Relaxed surfaces of BaSSeAs6La7 (Pmmm)

Miller indices refer to the conventional cell with roughly a = 8.8 Å, b = 4.4 Å, c = 24.8 Å. A slab's termination, or an adsorbate's site, needn't be the most stable one. Unless it was free, the lattice is the bulk crystal's, which may come from another functional.

A (001) slab with Ba2S2 beyond the crystal's formula (As12Ba4La14S4Se2), relaxed in r2SCAN+rVV10:
36
Lattice="4.3704 0 0 0 8.745 0 0 0 40.5812" pbc="T T F"
Ba 0 0 7.882
Ba 0 4.373 7.893
S 2.185 2.17 8.057
S 2.185 6.575 8.057
Se 0 0 11.043
La 2.185 2.251 11.078
As 0 4.373 11.053
La 2.185 6.494 11.078
As 2.185 2.174 14.082
As 2.185 6.571 14.082
La 0 0 14.197
La 0 4.373 14.171
As 0 0 17.201
La 2.185 2.188 17.231
As 0 4.373 17.198
La 2.185 6.557 17.231
La 0 0 20.291
As 2.185 2.186 20.291
La 0 4.373 20.291
As 2.185 6.559 20.291
As 0 0 23.381
La 2.185 2.188 23.351
As 0 4.373 23.383
La 2.185 6.557 23.351
La 0 0 26.385
La 0 4.373 26.41
As 2.185 2.174 26.499
As 2.185 6.571 26.499
Se 0 0 29.538
La 2.185 2.251 29.503
As 0 4.373 29.529
La 2.185 6.494 29.503
S 2.185 2.17 32.524
S 2.185 6.575 32.524
Ba 0 0 32.699
Ba 0 4.373 32.688

A (001) slab with Ba2S4 beyond the crystal's formula (As24Ba6La28S8Se4), relaxed in r2SCAN+rVV10:
70
Lattice="8.745 0 0 0 8.7407 0 0 0 40.5812" pbc="T T F"
Ba 0 0 7.758
Ba 4.373 0 7.784
Ba 4.373 4.37 7.769
S 2.232 2.123 8.162
S 6.513 2.123 8.162
S 2.232 6.618 8.162
S 6.513 6.618 8.162
La 2.229 2.206 10.92
La 6.516 2.206 10.92
La 2.229 6.535 10.92
La 6.516 6.535 10.92
Se 0 0 11.044
As 4.373 0 11.08
Se 0 4.37 11.12
As 4.373 4.37 11.055
La 4.373 0 14.1
As 2.173 2.182 14.1
As 6.572 2.182 14.1
La 0 4.37 14.149
La 4.373 4.37 14.113
As 2.173 6.558 14.1
As 6.572 6.558 14.1
La 0 0 14.151
As 0 0 17.201
As 4.373 0 17.209
La 2.19 2.185 17.199
La 6.555 2.185 17.199
As 0 4.37 17.221
As 4.373 4.37 17.199
La 2.19 6.556 17.199
La 6.555 6.556 17.199
La 0 0 20.289
La 4.373 0 20.289
As 2.186 2.185 20.291
As 6.559 2.185 20.291
La 0 4.37 20.292
La 4.373 4.37 20.292
As 2.186 6.556 20.291
As 6.559 6.556 20.291
As 0 0 23.36
As 4.373 0 23.382
La 2.19 2.186 23.382
La 6.555 2.186 23.382
As 0 4.37 23.38
As 4.373 4.37 23.372
La 2.19 6.555 23.382
La 6.555 6.555 23.382
La 0 0 26.432
La 0 4.37 26.43
La 4.373 0 26.469
As 2.173 2.188 26.481
As 6.572 2.188 26.481
La 4.373 4.37 26.481
As 2.173 6.553 26.481
As 6.572 6.553 26.481
Se 0 0 29.461
As 4.373 0 29.526
Se 0 4.37 29.537
As 4.373 4.37 29.502
La 2.229 2.164 29.661
La 6.516 2.164 29.661
La 2.229 6.576 29.661
La 6.516 6.576 29.661
S 2.232 2.248 32.419
S 6.513 2.248 32.419
S 2.232 6.493 32.419
S 6.513 6.493 32.419
Ba 4.373 0 32.812
Ba 0 4.37 32.823
Ba 4.373 4.37 32.797

A (001) slab with As12Ba4La14S6 beyond the crystal's formula (As48Ba10La56S12Se6), relaxed in r2SCAN+rVV10:
132
Lattice="8.745 0 0 0 8.7407 0 0 0 65.3625" pbc="T T F"
Ba 4.373 0 7.826
Ba 0 4.37 7.819
Ba 4.373 4.37 7.803
S 2.226 2.241 8.218
S 6.519 2.241 8.218
S 2.226 6.5 8.218
S 6.519 6.5 8.218
La 2.282 2.214 10.981
La 6.463 2.214 10.981
La 2.282 6.526 10.981
La 6.463 6.526 10.981
As 4.373 0 11.064
Se 0 4.37 11.056
As 4.373 4.37 11.094
La 4.373 0 14.142
As 2.164 2.176 14.075
As 6.581 2.176 14.075
As 2.164 6.565 14.075
As 6.581 6.565 14.075
La 0 0 14.249
La 0 4.37 14.172
La 4.373 4.37 14.164
As 0 0 17.198
As 4.373 0 17.196
La 2.193 2.19 17.225
La 6.552 2.19 17.225
As 0 4.37 17.2
As 4.373 4.37 17.2
La 2.193 6.55 17.225
La 6.552 6.55 17.225
La 0 0 20.298
La 4.373 0 20.29
As 2.185 2.185 20.288
As 6.56 2.185 20.288
La 0 4.37 20.291
La 4.373 4.37 20.297
As 2.185 6.556 20.288
As 6.56 6.556 20.288
As 0 0 23.375
As 4.373 0 23.375
La 2.188 2.185 23.358
La 6.557 2.185 23.358
As 0 4.37 23.375
As 4.373 4.37 23.376
La 2.188 6.555 23.358
La 6.557 6.555 23.358
La 0 0 26.389
La 4.373 0 26.41
La 0 4.37 26.389
La 4.373 4.37 26.411
As 2.174 2.185 26.503
As 6.571 2.185 26.503
As 2.174 6.556 26.503
As 6.571 6.556 26.503
Se 0 0 29.495
As 4.373 0 29.487
La 2.252 2.185 29.51
La 6.493 2.185 29.51
Se 0 4.37 29.495
As 4.373 4.37 29.487
La 2.252 6.556 29.51
La 6.493 6.556 29.51
Ba 0 0 32.681
Ba 4.373 0 32.681
S 2.165 2.185 32.681
S 6.58 2.185 32.681
Ba 0 4.37 32.681
Ba 4.373 4.37 32.681
S 2.165 6.556 32.681
S 6.58 6.556 32.681
Se 0 0 35.867
As 4.373 0 35.876
La 2.252 2.185 35.852
La 6.493 2.185 35.852
Se 0 4.37 35.867
As 4.373 4.37 35.876
La 2.252 6.556 35.852
La 6.493 6.556 35.852
As 2.174 2.185 38.86
As 6.571 2.185 38.86
As 2.174 6.556 38.86
As 6.571 6.556 38.86
La 0 0 38.973
La 4.373 0 38.952
La 0 4.37 38.974
La 4.373 4.37 38.952
As 0 0 41.988
As 4.373 0 41.987
La 2.188 2.185 42.004
La 6.557 2.185 42.004
As 0 4.37 41.987
As 4.373 4.37 41.986
La 2.188 6.555 42.004
La 6.557 6.555 42.004
La 0 0 45.064
La 4.373 0 45.072
As 2.185 2.185 45.075
As 6.56 2.185 45.075
La 0 4.37 45.071
La 4.373 4.37 45.066
As 2.185 6.556 45.075
As 6.56 6.556 45.075
La 2.193 2.19 48.137
La 6.552 2.19 48.137
La 2.193 6.55 48.137
La 6.552 6.55 48.137
As 0 0 48.164
As 4.373 0 48.166
As 0 4.37 48.162
As 4.373 4.37 48.162
La 0 0 51.114
La 4.373 0 51.22
La 0 4.37 51.191
La 4.373 4.37 51.198
As 2.164 2.176 51.287
As 6.581 2.176 51.287
As 2.164 6.565 51.287
As 6.581 6.565 51.287
As 4.373 0 54.299
Se 0 4.37 54.307
As 4.373 4.37 54.268
La 2.282 2.214 54.382
La 6.463 2.214 54.382
La 2.282 6.526 54.382
La 6.463 6.526 54.382
S 2.226 2.241 57.145
S 6.519 2.241 57.145
S 2.226 6.5 57.145
S 6.519 6.5 57.145
Ba 4.373 0 57.536
Ba 0 4.37 57.544
Ba 4.373 4.37 57.559

A (001) slab with As12Ba6La14S6 beyond the crystal's formula (As48Ba12La56S12Se6), relaxed in r2SCAN+rVV10:
134
Lattice="8.745 0 0 0 8.7407 0 0 0 65.3625" pbc="T T F"
Ba 4.373 0 7.905
Ba 0 4.37 7.889
Ba 4.373 4.37 7.906
Ba 0 0 8.107
S 2.173 2.19 8.104
S 6.572 2.19 8.104
S 2.173 6.551 8.104
S 6.572 6.551 8.104
Se 0 4.37 11.048
As 4.373 0 11.058
La 2.264 2.203 11.096
La 6.481 2.203 11.096
As 4.373 4.37 11.084
La 2.264 6.538 11.096
La 6.481 6.538 11.096
As 2.172 2.183 14.091
As 6.573 2.183 14.091
As 2.172 6.557 14.091
As 6.573 6.557 14.091
La 0 0 14.18
La 4.373 0 14.176
La 0 4.37 14.201
La 4.373 4.37 14.197
As 0 0 17.174
As 4.373 0 17.203
La 2.188 2.185 17.236
La 6.557 2.185 17.236
As 0 4.37 17.205
As 4.373 4.37 17.209
La 2.188 6.556 17.236
La 6.557 6.556 17.236
La 0 0 20.289
La 4.373 0 20.294
As 2.185 2.184 20.294
As 6.56 2.184 20.294
La 0 4.37 20.294
La 4.373 4.37 20.297
As 2.185 6.556 20.294
As 6.56 6.556 20.294
As 0 0 23.374
As 4.373 0 23.379
La 2.188 2.185 23.357
La 6.557 2.185 23.357
As 0 4.37 23.378
As 4.373 4.37 23.38
La 2.188 6.556 23.357
La 6.557 6.556 23.357
La 0 0 26.387
La 4.373 0 26.411
La 0 4.37 26.389
La 4.373 4.37 26.411
As 2.174 2.185 26.505
As 6.571 2.185 26.505
As 2.174 6.556 26.505
As 6.571 6.556 26.505
Se 0 0 29.493
As 4.373 0 29.487
La 2.252 2.185 29.511
La 6.493 2.185 29.511
Se 0 4.37 29.494
As 4.373 4.37 29.487
La 2.252 6.556 29.511
La 6.493 6.556 29.511
Ba 0 0 32.681
Ba 4.373 0 32.681
S 2.165 2.185 32.681
S 6.58 2.185 32.681
Ba 0 4.37 32.681
Ba 4.373 4.37 32.681
S 2.165 6.556 32.681
S 6.58 6.556 32.681
Se 0 0 35.869
As 4.373 0 35.876
La 2.252 2.185 35.851
La 6.493 2.185 35.851
Se 0 4.37 35.868
As 4.373 4.37 35.876
La 2.252 6.556 35.851
La 6.493 6.556 35.851
As 2.174 2.185 38.858
As 6.571 2.185 38.858
As 2.174 6.556 38.858
As 6.571 6.556 38.858
La 0 0 38.975
La 4.373 0 38.952
La 0 4.37 38.974
La 4.373 4.37 38.951
As 0 0 41.989
As 4.373 0 41.983
La 2.188 2.185 42.005
La 6.557 2.185 42.005
As 0 4.37 41.984
As 4.373 4.37 41.982
La 2.188 6.556 42.005
La 6.557 6.556 42.005
La 0 0 45.074
La 4.373 0 45.069
As 2.185 2.184 45.069
As 6.56 2.184 45.069
La 0 4.37 45.068
La 4.373 4.37 45.066
As 2.185 6.556 45.069
As 6.56 6.556 45.069
La 2.188 2.185 48.126
La 6.557 2.185 48.126
La 2.188 6.556 48.126
La 6.557 6.556 48.126
As 0 0 48.189
As 4.373 0 48.16
As 0 4.37 48.158
As 4.373 4.37 48.153
La 0 0 51.182
La 4.373 0 51.187
La 0 4.37 51.162
La 4.373 4.37 51.165
As 2.172 2.183 51.271
As 6.573 2.183 51.271
As 2.172 6.557 51.271
As 6.573 6.557 51.271
As 4.373 0 54.304
La 2.264 2.203 54.267
La 6.481 2.203 54.267
Se 0 4.37 54.314
As 4.373 4.37 54.278
La 2.264 6.538 54.267
La 6.481 6.538 54.267
Ba 0 0 57.256
S 2.173 2.19 57.258
S 6.572 2.19 57.258
S 2.173 6.551 57.258
S 6.572 6.551 57.258
Ba 4.373 0 57.458
Ba 0 4.37 57.474
Ba 4.373 4.37 57.457
